Relaxed structures from a DFT study of the aqueous equilibrium [Fe(CN)2(H2O)4]⁺ + CN⁻ ⇌ [Fe(CN)3(H2O)3] + H2O; ligand, in any protonation state: cyanide

They can include metastable forms and fragments. Learned potentials proposed many of the starting structures.

A dissolved species (3 C, 1 Fe, 6 H, 3 N and 3 O atoms, sextet), relaxed in B3LYP-D4 in a continuum of water:
16
pbc="F F F"
Fe -0.03 0.115 -0.255
C -1.873 0.062 -1.273
N -2.886 0.051 -1.855
C 1.114 -0.52 -1.905
N 1.729 -0.86 -2.838
C 0.307 2.169 -0.582
N 0.497 3.302 -0.791
O -0.367 -1.899 0.407
O 1.705 -0.065 0.998
O -0.975 0.59 1.614
H 1.661 0.443 1.827
H -1.485 1.418 1.641
H -0.822 -2.489 -0.219
H -1.568 -0.103 1.952
H 2.559 0.16 0.59
H 0.434 -2.373 0.69

A dissolved species (3 C, 1 Fe, 4 H, 3 N and 2 O atoms, sextet), relaxed in B3LYP-D4 in a continuum of water:
13
pbc="F F F"
Fe -0.099 -0.085 0.099
C 1.201 0.821 1.451
N 1.932 1.321 2.211
C 2.242 0.287 -2.24
N 1.436 0.142 -1.433
C -1.459 0.776 -1.223
N -2.225 1.251 -1.966
O -1.607 0.05 1.594
O -0.018 -1.905 0.038
H 3.005 0.426 -3.003
H -2.462 -0.354 1.363
H -1.367 -0.309 2.467
H -0.579 -2.421 0.641

A dissolved species (3 C, 1 Fe, 6 H, 3 N and 3 O atoms, sextet), relaxed in B3LYP-D4 in a continuum of water:
16
pbc="F F F"
Fe 0.393 0.188 0.055
C -1.222 1.432 0.752
N -2.067 2.139 1.142
C 1.559 -1.403 -0.795
N 2.213 -2.257 -1.251
C -0.475 -1.964 2.465
N -0.186 -1.228 1.629
O -1.259 -0.752 -1.138
O 1.738 1.024 1.003
O 0.67 1.388 -1.684
H -0.748 -2.66 3.253
H -0.993 -1.163 -1.978
H -2.014 -0.18 -1.355
H 1.537 1.683 1.687
H 0.954 2.301 -1.509
H -0.1 1.453 -2.275

A dissolved species (3 C, 1 Fe, 4 H, 3 N and 2 O atoms, sextet), relaxed in B3LYP-D4 in a continuum of water:
13
pbc="F F F"
Fe -0.099 -0.19 0.108
C 1.205 0.768 1.42
N 1.935 1.3 2.161
C 2.2 0.213 -2.268
N 1.409 0.061 -1.448
C -1.484 0.627 -1.218
N -2.26 1.078 -1.964
O -1.59 -0.147 1.632
O 0.042 -2.006 0.063
H 2.948 0.358 -3.045
H -1.338 0.24 2.489
H -2.457 0.234 1.41
H -0.512 -2.536 0.661

A dissolved species (3 C, 1 Fe, 6 H, 3 N and 3 O atoms, sextet), relaxed in B3LYP-D4 in a continuum of water:
16
pbc="F F F"
Fe -0.064 0.234 0.09
C -0.581 1.958 1.189
N -0.862 2.912 1.8
C -0.813 -1.129 1.551
N -1.249 -1.848 2.362
C 0.935 1.337 -1.44
N 1.463 1.972 -2.266
O -1.915 0.328 -0.906
O 0.244 -1.497 -1.178
O 1.822 0.021 1.024
H -2.2 -0.501 -1.329
H -2.677 0.654 -0.396
H 0.321 -2.359 -0.735
H 0.979 -1.454 -1.813
H 2.618 0.14 0.476
H 1.979 -0.768 1.57

A dissolved species (3 C, 1 Fe, 4 H, 3 N and 2 O atoms, sextet), relaxed in B3LYP-D4 in a continuum of water:
13
pbc="F F F"
Fe 0.044 0.084 0.045
C -0.772 -1.566 -0.861
N -1.234 -2.503 -1.379
C -1.103 1.083 1.43
N -1.76 1.644 2.214
C 1.951 0.636 -0.488
N 3.035 0.944 -0.792
O -0.709 1.37 -1.441
O 0.853 -1.072 1.606
H -0.362 1.242 -2.342
H -1.679 1.407 -1.525
H 0.214 -1.534 2.179
H 1.521 -1.735 1.354

A dissolved species (3 C, 1 Fe, 4 H, 3 N and 2 O atoms, sextet), relaxed in B3LYP-D4 in a continuum of water:
13
pbc="F F F"
Fe -0.151 -0.205 0.117
C -1.332 2.217 2.15
N -0.928 1.39 1.459
C 1.012 1.319 -0.73
N 1.661 2.167 -1.203
C 1.322 -2.207 -2.166
N 0.823 -1.525 -1.385
O 0.363 -1.274 1.53
O -1.845 -0.695 -0.426
H 1.239 -1.128 1.922
H -2.247 -0.21 -1.164
H -1.711 3 2.802
H 1.795 -2.849 -2.904

A dissolved species (3 C, 1 Fe, 6 H, 3 N and 3 O atoms, sextet), relaxed in B3LYP-D4 in a continuum of water:
16
pbc="F F F"
Fe 0.274 -0.01 -0.31
C 1.349 1.705 -0.901
N 1.959 2.638 -1.248
C 1.969 -1.262 -0.268
N 2.917 -1.945 -0.277
C -0.287 -0.548 -2.269
N -0.57 -0.838 -3.364
O -1.426 1.269 -0.047
O 0.604 0.355 1.777
O -1.042 -1.555 0.383
H -2.147 0.919 0.503
H -1.271 2.181 0.255
H -0.155 0.693 2.282
H 0.995 -0.354 2.315
H -1.332 -1.494 1.309
H -1.837 -1.752 -0.141

A dissolved species (3 C, 1 Fe, 6 H, 3 N and 3 O atoms, sextet), relaxed in B3LYP-D4 in a continuum of water:
16
pbc="F F F"
Fe 0.351 -0.151 0.448
C -1.703 0.045 1.082
N -2.804 0.143 1.464
C 1.029 -0.685 2.389
N 1.386 -0.98 3.461
C -1.001 0.716 -2.611
N -0.546 0.427 -1.594
O 0.55 1.949 0.811
O 1.982 -0.221 -0.427
O -0.113 -2.175 -0.076
H -1.433 0.988 -3.57
H 1.144 2.412 0.195
H -0.262 2.482 0.859
H 2.112 -0.031 -1.369
H -1.048 -2.411 -0.201
H 0.358 -2.507 -0.859

A dissolved species (3 C, 1 Fe, 4 H, 3 N and 2 O atoms, sextet), relaxed in B3LYP-D4 in a continuum of water:
13
pbc="F F F"
Fe 0.137 0.044 -0.079
C -0.291 -1.892 -0.721
N -0.526 -2.978 -1.081
C -1.806 -0.542 2.563
N -1.131 -0.329 1.656
C -0.925 1.803 -0.416
N -1.517 2.792 -0.603
O 1.097 0.349 -1.956
O 1.627 0.22 0.956
H 2.486 0.379 0.53
H 1.525 1.215 -2.076
H 1.765 -0.317 -2.194
H -2.443 -0.744 3.421

A dissolved species (3 C, 1 Fe, 6 H, 3 N and 3 O atoms, sextet), relaxed in B3LYP-D4 in a continuum of water:
16
pbc="F F F"
Fe -0.022 0.687 -0.55
C 1.517 1.72 0.531
N 2.354 2.305 1.1
C -1.366 0.002 2.516
N -0.915 0.186 1.473
C 1.862 -2.101 0.19
N 1.19 -1.196 -0.041
O -1.222 2.113 -0.762
O -1.521 -0.857 -1.113
O 0.709 0.69 -2.276
H -1.73 2.403 0.01
H -1.634 -1.619 -0.521
H 1.387 0.031 -2.488
H -1.789 -0.171 3.502
H -1.318 -1.239 -1.983
H 2.497 -2.954 0.41

A dissolved species (3 C, 1 Fe, 6 H, 3 N and 3 O atoms, doublet), relaxed in B3LYP-D4 in a continuum of water:
16
pbc="F F F"
Fe -0.041 0.151 -0.103
C -1.519 1.364 -0.06
N -2.435 2.085 -0.015
C -0.141 0.256 -2.016
N -0.183 0.303 -3.181
C 1.093 1.692 -0.003
N 1.802 2.617 0.063
O -0.031 -0.052 1.898
O -1.176 -1.514 -0.156
O 1.525 -1.124 -0.117
H 0.681 -0.632 2.221
H 0.021 0.763 2.426
H -2.012 -1.456 -0.648
H -1.409 -1.851 0.727
H 2.398 -0.737 -0.298
H 1.428 -1.867 -0.738

A dissolved species (3 C, 1 Fe, 6 H, 3 N and 3 O atoms, doublet), relaxed in B3LYP-D4 in a continuum of water:
16
pbc="F F F"
Fe 0.152 0.09 -0.108
C -0.274 -0.008 -1.976
N -0.557 -0.074 -3.107
C 1.965 0.393 -0.635
N 3.079 0.562 -0.94
C -0.06 1.996 -0.118
N -0.212 3.153 -0.114
O 0.403 -1.902 -0.02
O 0.611 0.107 1.848
O -1.757 -0.235 0.472
H 0.675 -2.354 -0.836
H -0.353 -2.404 0.33
H -0.138 -0.081 2.44
H 1.043 0.903 2.2
H -2.258 0.556 0.735
H -2.318 -0.703 -0.17

A dissolved species (3 C, 1 Fe, 6 H, 3 N and 3 O atoms, doublet), relaxed in B3LYP-D4 in a continuum of water:
16
pbc="F F F"
Fe -0.016 0.182 -0.169
C -1.54 1.34 -0.115
N -2.483 2.024 -0.062
C -0.123 0.326 -2.079
N -0.17 0.395 -3.243
C 1.06 1.762 -0.014
N 1.734 2.71 0.083
O -0.037 -0.064 1.829
O -1.093 -1.523 -0.264
O 1.623 -0.977 -0.302
H 0.616 -0.693 2.182
H 0.033 0.736 2.376
H -1.893 -1.504 -0.816
H -1.378 -1.849 0.608
H 1.429 -1.916 -0.466
H 2.238 -0.949 0.451

A dissolved species (3 C, 1 Fe, 6 H, 3 N and 3 O atoms, doublet), relaxed in B3LYP-D4 in a continuum of water:
16
pbc="F F F"
Fe -0.104 0.147 0.071
C 0.131 0.458 1.943
N 0.294 0.626 3.087
C 0.032 2.047 -0.147
N 0.118 3.201 -0.301
C -1.99 0.243 0.409
N -3.142 0.296 0.592
O -0.231 -1.86 0.256
O 1.872 0.021 -0.308
O -0.345 -0.19 -1.902
H -0.509 -2.205 1.121
H 0.548 -2.381 -0.004
H 2.473 0.452 0.322
H 2.242 -0.862 -0.477
H -0.185 0.566 -2.493
H -1.203 -0.561 -2.171

A dissolved species (3 C, 1 Fe, 6 H, 3 N and 3 O atoms, doublet), relaxed in B3LYP-D4 in a continuum of water:
16
pbc="F F F"
Fe -0.161 0.191 0.056
C 0.043 0.42 1.945
N 0.19 0.531 3.097
C 0.031 2.094 -0.086
N 0.151 3.25 -0.195
C -2.052 0.299 0.35
N -3.206 0.36 0.512
O -0.315 -1.817 0.169
O 1.829 0.017 -0.289
O -0.433 0.024 -1.929
H -0.696 -2.187 0.983
H 0.47 -2.355 -0.032
H 2.385 0.702 0.118
H 2.236 -0.83 -0.036
H -0.858 -0.803 -2.212
H 0.385 0.103 -2.45

A dissolved species with 12 outer waters (3 C, 1 Fe, 30 H, 3 N and 15 O atoms, doublet), relaxed in B3LYP-D4 in a continuum of water:
52
pbc="F F F"
Fe 0.282 0.929 0.294
C -1.049 2.27 0.622
N -1.892 3.059 0.802
C -0.045 1.221 -1.586
N -0.241 1.361 -2.727
C 1.584 2.35 0.362
N 2.395 3.188 0.42
O 0.524 0.572 2.219
O -1.01 -0.558 0.226
O 1.707 -0.409 -0.103
H 1.147 -0.175 2.451
H 0.736 1.343 2.818
H -1.931 -0.388 -0.133
H -1.088 -1.149 1.026
H 2.504 -0.054 -0.577
H 1.395 -1.209 -0.602
O -1.2 -2.307 2.233
H -0.386 -2.826 2.025
H -1.022 -1.893 3.091
O 3.826 0.7 -1.342
H 4.683 0.323 -1.087
H 3.828 1.596 -0.965
O 1.13 -3.49 1.396
H 1.117 -3.319 0.421
H 1.352 -4.427 1.508
O -1.594 0.347 -4.947
H -1.04 0.765 -4.243
H -0.967 -0.13 -5.512
O -3.021 -1.295 -3.318
H -3.79 -1.635 -3.8
H -2.522 -0.73 -3.965
O -3.416 -0.231 -0.787
H -3.346 -0.519 -1.725
H -3.751 0.695 -0.802
O 0.942 -2.725 -1.224
H 1.507 -3.124 -1.902
H 0.002 -2.864 -1.524
O 2.122 -1.443 2.944
H 3.044 -1.256 2.711
H 1.866 -2.212 2.381
O 2.964 4.317 2.973
H 3.855 4.077 3.272
H 2.924 4.026 2.035
O 0.981 2.615 3.859
H 1.196 2.309 4.752
H 1.724 3.217 3.603
O -4.319 2.398 -0.607
H -4.332 2.875 -1.451
H -3.547 2.766 -0.124
O -1.62 -3.196 -1.9
H -2.107 -3.244 -1.063
H -2.1 -2.515 -2.431

A dissolved species with 12 outer waters (3 C, 1 Fe, 30 H, 3 N and 15 O atoms, doublet), relaxed in B3LYP-D4 in a continuum of water:
52
pbc="F F F"
Fe 0.109 0.018 -0.581
C -1.067 1.542 -0.528
N -1.78 2.465 -0.494
C 0.169 0.306 -2.482
N 0.181 0.449 -3.641
C 1.696 1.107 -0.514
N 2.654 1.772 -0.48
O 0.068 -0.197 1.39
O -1.474 -1.193 -0.732
O 1.253 -1.604 -0.722
H 0.945 -0.063 1.865
H -0.648 0.26 1.911
H -2.135 -0.937 -1.437
H -2.01 -1.275 0.103
H 0.827 -2.458 -0.423
H 2.144 -1.567 -0.28
O 3.594 -1.56 0.601
H 4.406 -1.197 0.151
H 3.832 -2.454 0.893
O -2.943 3.2 2.046
H -2.655 3.094 1.115
H -3.911 3.236 2.005
O -3.322 -0.537 -2.54
H -2.992 -0.355 -3.455
H -3.96 -1.261 -2.64
O -2.288 0.078 -5.019
H -2.243 -0.682 -5.621
H -1.364 0.214 -4.715
O -0.72 -2.785 2.355
H -1.662 -2.582 2.182
H -0.289 -1.942 2.103
O -1.986 0.778 2.798
H -1.89 0.726 3.761
H -2.361 1.676 2.6
O 5.754 -0.533 -0.638
H 6.59 -0.809 -0.231
H 5.718 0.45 -0.521
O 2.429 -0.013 2.536
H 2.442 -0.495 3.376
H 2.937 -0.579 1.902
O 0.248 -3.945 0.097
H -0.485 -4.23 -0.47
H -0.178 -3.642 0.94
O -3.236 4.781 -1.427
H -2.741 4.003 -1.094
H -3.394 5.321 -0.639
O 5.41 2.171 -0.38
H 5.65 2.503 0.499
H 4.421 2.133 -0.379
O -2.994 -1.397 1.491
H -3.952 -1.412 1.353
H -2.797 -0.58 2.01
